Relaxed surfaces of ZnCr2 (P-3m1)

Miller indices refer to the conventional cell with roughly a = 4.3 Å, c = 2.6 Å. A slab's termination, or an adsorbate's site, needn't be the most stable one. Unless it was free, the lattice is the bulk crystal's, which may come from another functional.

A (10-11) slab (20 Cr and 10 Zn atoms), relaxed in r2SCAN:
30
Lattice="4.2714 0 0 0 9.0086 0 0 0 23.9997" pbc="T T F"
Cr 0 2.982 7.023
Cr 2.136 7.487 7.023
Zn 0 0.239 7.679
Zn 2.136 4.743 7.679
Cr 2.136 2.042 8.288
Cr 0 6.547 8.288
Cr 0 4.084 9.231
Cr 2.136 8.589 9.231
Zn 0 1.511 9.886
Zn 2.136 6.016 9.886
Cr 2.136 3.435 10.486
Cr 0 7.94 10.486
Cr 2.136 1.011 11.351
Cr 0 5.515 11.351
Zn 0 2.933 12
Zn 2.136 7.437 12
Cr 0 0.351 12.649
Cr 2.136 4.855 12.649
Cr 2.136 2.431 13.513
Cr 0 6.935 13.513
Zn 0 4.355 14.113
Zn 2.136 8.859 14.113
Cr 0 1.782 14.768
Cr 2.136 6.286 14.768
Cr 2.136 3.823 15.712
Cr 0 8.328 15.712
Zn 2.136 1.122 16.321
Zn 0 5.627 16.321
Cr 0 2.884 16.976
Cr 2.136 7.388 16.976

A (11-20) slab (20 Cr and 10 Zn atoms), relaxed in r2SCAN:
30
Lattice="5.1402 0 0 0 7.3982 0 0 0 22.8227" pbc="T T F"
Zn 0 0 7.134
Zn 2.57 0 7.134
Cr 1.467 2.405 7.124
Cr 4.037 2.405 7.124
Cr 1.104 4.994 7.124
Cr 3.674 4.994 7.124
Cr 0.941 1.229 9.279
Cr 3.511 1.229 9.279
Zn 0 3.699 9.251
Zn 2.57 3.699 9.251
Cr 1.629 6.169 9.279
Cr 4.2 6.169 9.279
Zn 0 0 11.411
Zn 2.57 0 11.411
Cr 1.657 2.477 11.411
Cr 4.227 2.477 11.411
Cr 0.913 4.922 11.411
Cr 3.483 4.922 11.411
Cr 0.941 1.229 13.544
Cr 3.511 1.229 13.544
Cr 1.629 6.169 13.544
Cr 4.2 6.169 13.544
Zn 0 3.699 13.572
Zn 2.57 3.699 13.572
Zn 0 0 15.689
Zn 2.57 0 15.689
Cr 1.467 2.405 15.699
Cr 4.037 2.405 15.699
Cr 1.104 4.994 15.699
Cr 3.674 4.994 15.699

A (01-11) slab (20 Cr and 10 Zn atoms), relaxed in r2SCAN:
30
Lattice="4.2714 0 0 0 9.0086 0 0 0 22.8527" pbc="T T F"
Cr 2.136 0.036 7.128
Cr 0 4.54 7.128
Zn 2.136 3.012 7.211
Zn 0 7.516 7.211
Cr 0 1.474 7.252
Cr 2.136 5.978 7.252
Cr 0 3.12 9.235
Cr 2.136 7.624 9.235
Cr 0 0.016 9.365
Zn 2.136 1.569 9.351
Cr 2.136 4.52 9.365
Zn 0 6.073 9.351
Cr 0 1.651 11.348
Cr 2.136 6.155 11.348
Zn 2.136 0.105 11.426
Zn 0 4.609 11.426
Cr 2.136 3.063 11.504
Cr 0 7.568 11.504
Cr 0 0.194 13.488
Zn 0 3.145 13.502
Cr 2.136 4.698 13.488
Zn 2.136 7.65 13.502
Cr 2.136 1.595 13.617
Cr 0 6.099 13.617
Zn 0 1.702 15.642
Cr 2.136 3.24 15.601
Zn 2.136 6.206 15.642
Cr 0 7.744 15.601
Cr 2.136 0.174 15.725
Cr 0 4.678 15.725

A (0001) slab (8 Cr and 4 Zn atoms, net moment 0.7 μB), relaxed in r2SCAN with the first 6 atoms held:
12
Lattice="4.2714 0 0 -2.1357 3.6991 0 0 0 23.6245" pbc="T T F"
Zn 0 0 9.71
Cr 0 2.466 10.646
Cr 2.136 1.233 11.344
Zn 0 0 12.28
Cr 0 2.466 13.216
Cr 2.136 1.233 13.914
Zn 0 0 7.213
Cr 0 2.466 8.107
Cr 2.136 1.233 8.621
Zn 0 0 14.933
Cr 0 2.466 15.642
Cr 2.136 1.233 16.475

A (10-10) slab (12 Cr and 6 Zn atoms), relaxed in r2SCAN with the first 6 atoms held:
18
Lattice="4.2714 0 0 0 5.1402 0 0 0 24.1443" pbc="T T F"
Zn 2.136 0 10.839
Zn 2.136 2.57 10.839
Cr 0 0.936 12.072
Cr 0 3.506 12.072
Cr 2.136 1.634 13.305
Cr 2.136 4.204 13.305
Zn 0 2.38 7.218
Zn 0 4.95 7.218
Cr 2.136 0.952 8.312
Cr 2.136 3.522 8.312
Cr 0 1.57 9.638
Cr 0 4.14 9.638
Zn 0 0.016 14.517
Zn 0 2.586 14.517
Cr 2.136 1.091 15.827
Cr 2.136 3.661 15.827
Cr 0 2.025 17.125
Cr 0 4.595 17.125

A (20-21) slab (16 Cr and 8 Zn atoms), relaxed in r2SCAN:
24
Lattice="4.2714 0 0 2.1357 6.3329 0 0 0 24.8811" pbc="T T F"
Cr 2.136 4.077 7.037
Cr 2.136 0.159 7.078
Zn 4.271 2.067 7.189
Cr 2.136 6.199 8.57
Cr 2.136 2.144 8.706
Zn 4.271 4.223 8.665
Cr 4.271 1.977 10.127
Cr 2.136 4.215 10.232
Zn 4.271 6.272 10.202
Cr 4.271 4.06 11.627
Zn 2.136 2.013 11.697
Cr 2.136 6.299 11.733
Cr 4.271 6.142 13.148
Zn 2.136 4.096 13.184
Cr 4.271 2.049 13.254
Cr 2.136 1.894 14.649
Zn 2.136 6.17 14.679
Cr 4.271 4.132 14.754
Zn 4.271 1.886 16.216
Cr 2.136 3.965 16.175
Cr 4.271 6.243 16.311
Zn 4.271 4.042 17.692
Cr 2.136 2.032 17.843
Cr 2.136 5.95 17.803

A (21-31) slab (36 Cr and 18 Zn atoms), relaxed in r2SCAN:
54
Lattice="6.6833 0 0 -1.2235 9.8946 0 0 0 24.8484" pbc="T T F"
Cr 2.513 1.024 7.05
Cr 1.901 5.971 7.05
Zn -0.566 4.797 7.547
Zn -1.178 9.744 7.547
Cr 3.533 3.479 7.784
Cr 2.921 8.426 7.784
Cr 0.584 2.364 8.246
Cr -0.028 7.311 8.246
Zn 4.698 1.056 8.672
Zn 4.086 6.003 8.672
Cr 1.515 4.651 9.081
Cr 0.903 9.599 9.081
Cr 5.337 3.478 9.606
Cr 4.725 8.425 9.606
Zn 2.704 2.157 9.938
Zn 2.092 7.104 9.938
Cr 0.104 0.857 10.303
Cr -0.508 5.804 10.303
Cr 3.374 4.578 10.821
Cr 2.762 9.525 10.821
Zn 0.754 3.266 11.203
Zn 0.142 8.213 11.203
Cr 4.805 1.947 11.555
Cr 4.193 6.894 11.555
Cr 2.011 0.736 12.043
Cr 1.4 5.683 12.043
Zn 5.46 4.363 12.424
Zn 4.848 9.31 12.424
Cr 2.837 3.042 12.805
Cr 2.225 7.99 12.805
Cr 0.043 1.832 13.293
Cr -0.569 6.779 13.293
Zn 4.094 0.513 13.645
Zn 3.483 5.46 13.645
Cr 0.863 4.148 14.027
Cr 0.251 9.095 14.027
Cr 4.744 2.922 14.545
Cr 4.132 7.869 14.545
Zn 2.144 1.622 14.911
Zn 1.532 6.569 14.911
Cr 6.194 0.3 15.243
Cr 5.583 5.248 15.243
Cr 2.721 4.074 15.767
Cr 2.109 9.022 15.767
Zn 0.15 2.722 16.177
Zn -0.462 7.67 16.177
Cr 4.264 1.415 16.603
Cr 3.652 6.362 16.603
Cr 1.315 0.3 17.064
Cr 0.703 5.247 17.064
Zn 4.802 3.929 17.301
Zn 4.191 8.876 17.301
Cr 2.335 2.754 17.798
Cr 1.723 7.702 17.798

A (21-30) slab (64 Cr and 32 Zn atoms), relaxed in r2SCAN:
96
Lattice="5.1402 0 0 0 22.6019 0 0 0 25.4651" pbc="T T F"
Zn 2.426 0.03 7.248
Zn 4.996 0.03 7.248
Cr 0.603 9.034 7.547
Cr 3.173 9.034 7.547
Cr 0.981 20.253 7.602
Cr 3.551 20.253 7.602
Cr 1.451 17.711 8.04
Cr 4.022 17.711 8.04
Cr 1.409 6.536 8.063
Cr 3.98 6.536 8.063
Zn 2.523 4.14 8.55
Zn 5.093 4.14 8.55
Zn 2.517 15.317 8.475
Zn 5.087 15.317 8.475
Cr 0.921 12.871 8.849
Cr 3.491 12.871 8.849
Cr 1.031 1.724 8.937
Cr 3.601 1.724 8.937
Cr 1.557 10.463 9.48
Cr 4.127 10.463 9.48
Cr 1.536 21.812 9.539
Cr 4.106 21.812 9.539
Zn 2.502 19.365 9.934
Zn 5.072 19.365 9.934
Zn 2.553 8.066 10.002
Zn 5.123 8.066 10.002
Cr 0.983 5.683 10.427
Cr 3.553 5.683 10.427
Cr 0.897 16.925 10.363
Cr 3.467 16.925 10.363
Cr 1.578 14.489 10.776
Cr 4.148 14.489 10.776
Cr 1.695 3.273 10.883
Cr 4.265 3.273 10.883
Zn 0.109 0.857 11.316
Zn 2.679 0.857 11.316
Zn 0.046 12.093 11.285
Zn 2.616 12.093 11.285
Cr 0.923 9.669 11.84
Cr 3.494 9.669 11.84
Cr 0.869 20.963 11.833
Cr 3.439 20.963 11.833
Cr 1.655 7.266 12.327
Cr 4.225 7.266 12.327
Cr 1.585 18.541 12.251
Cr 4.155 18.541 12.251
Zn 2.483 16.119 12.691
Zn 5.053 16.119 12.691
Zn 0.087 4.868 12.774
Zn 2.657 4.868 12.774
Cr 0.916 13.722 13.138
Cr 3.486 13.722 13.138
Cr 0.985 2.446 13.215
Cr 3.555 2.446 13.215
Cr 1.701 0.025 13.632
Cr 4.271 0.025 13.632
Cr 1.647 11.319 13.625
Cr 4.217 11.319 13.625
Zn 2.462 20.131 14.149
Zn 5.032 20.131 14.149
Zn 2.524 8.895 14.18
Zn 5.094 8.895 14.18
Cr 0.875 17.715 14.583
Cr 3.445 17.715 14.583
Cr 0.992 6.499 14.689
Cr 3.562 6.499 14.689
Cr 1.588 15.305 15.038
Cr 4.158 15.305 15.038
Cr 1.673 4.062 15.102
Cr 4.243 4.062 15.102
Zn 0.068 1.623 15.532
Zn 2.639 1.623 15.532
Zn 0.017 12.921 15.463
Zn 2.587 12.921 15.463
Cr 1.034 21.777 15.926
Cr 3.604 21.777 15.926
Cr 1.014 10.525 15.985
Cr 3.584 10.525 15.985
Cr 1.539 19.264 16.529
Cr 4.109 19.264 16.529
Cr 1.649 8.116 16.616
Cr 4.219 8.116 16.616
Zn 0.047 16.847 16.915
Zn 2.618 16.847 16.915
Zn 0.053 5.67 16.99
Zn 2.623 5.67 16.99
Cr 1.119 3.276 17.425
Cr 3.689 3.276 17.425
Cr 1.161 14.452 17.402
Cr 3.731 14.452 17.402
Cr 1.589 0.735 17.863
Cr 4.159 0.735 17.863
Cr 1.967 11.953 17.918
Cr 4.537 11.953 17.918
Zn 0.144 20.958 18.217
Zn 2.714 20.958 18.217

A (10-12) slab (36 Cr and 18 Zn atoms), relaxed in r2SCAN:
54
Lattice="4.2714 0 0 0 15.6639 0 0 0 25.205" pbc="T T F"
Cr 0 4.103 7.207
Zn 0 1.436 7.267
Cr 0 12.01 7.277
Cr 2.136 2.776 8.218
Zn 2.136 5.386 8.326
Cr 2.136 8.029 8.275
Cr 2.136 10.711 8.334
Cr 2.136 0.224 8.442
Zn 2.136 13.285 8.371
Cr 0 6.889 9.34
Zn 0 9.554 9.355
Cr 0 14.783 9.404
Zn 0 1.747 9.736
Cr 0 4.371 9.657
Cr 0 12.228 9.696
Cr 2.136 3.392 10.725
Cr 2.136 8.689 10.737
Cr 2.136 11.255 10.708
Zn 2.136 6.029 10.764
Zn 2.136 13.898 10.839
Cr 2.136 0.848 10.927
Cr 0 7.71 11.803
Zn 0 10.328 11.927
Cr 0 15.554 11.955
Zn 0 2.524 12.1
Cr 0 5.169 12.07
Cr 0 12.997 12.086
Cr 2.136 4.228 13.136
Zn 2.136 6.873 13.106
Cr 2.136 12.064 13.119
Cr 2.136 9.508 13.25
Zn 2.136 14.734 13.277
Cr 2.136 1.688 13.403
Cr 0 8.55 14.279
Zn 0 3.368 14.442
Zn 0 11.163 14.366
Cr 0 0.709 14.469
Cr 0 6.006 14.481
Cr 0 13.806 14.497
Cr 2.136 5.027 15.549
Zn 2.136 7.651 15.47
Cr 2.136 12.834 15.509
Cr 2.136 10.279 15.801
Cr 2.136 2.509 15.866
Zn 2.136 15.507 15.85
Cr 0 9.174 16.763
Zn 0 11.777 16.834
Cr 0 1.368 16.931
Zn 0 4.012 16.88
Cr 0 14.351 16.871
Cr 0 6.621 16.987
Zn 2.136 7.962 17.939
Cr 2.136 13.052 17.928
Cr 2.136 5.294 17.999
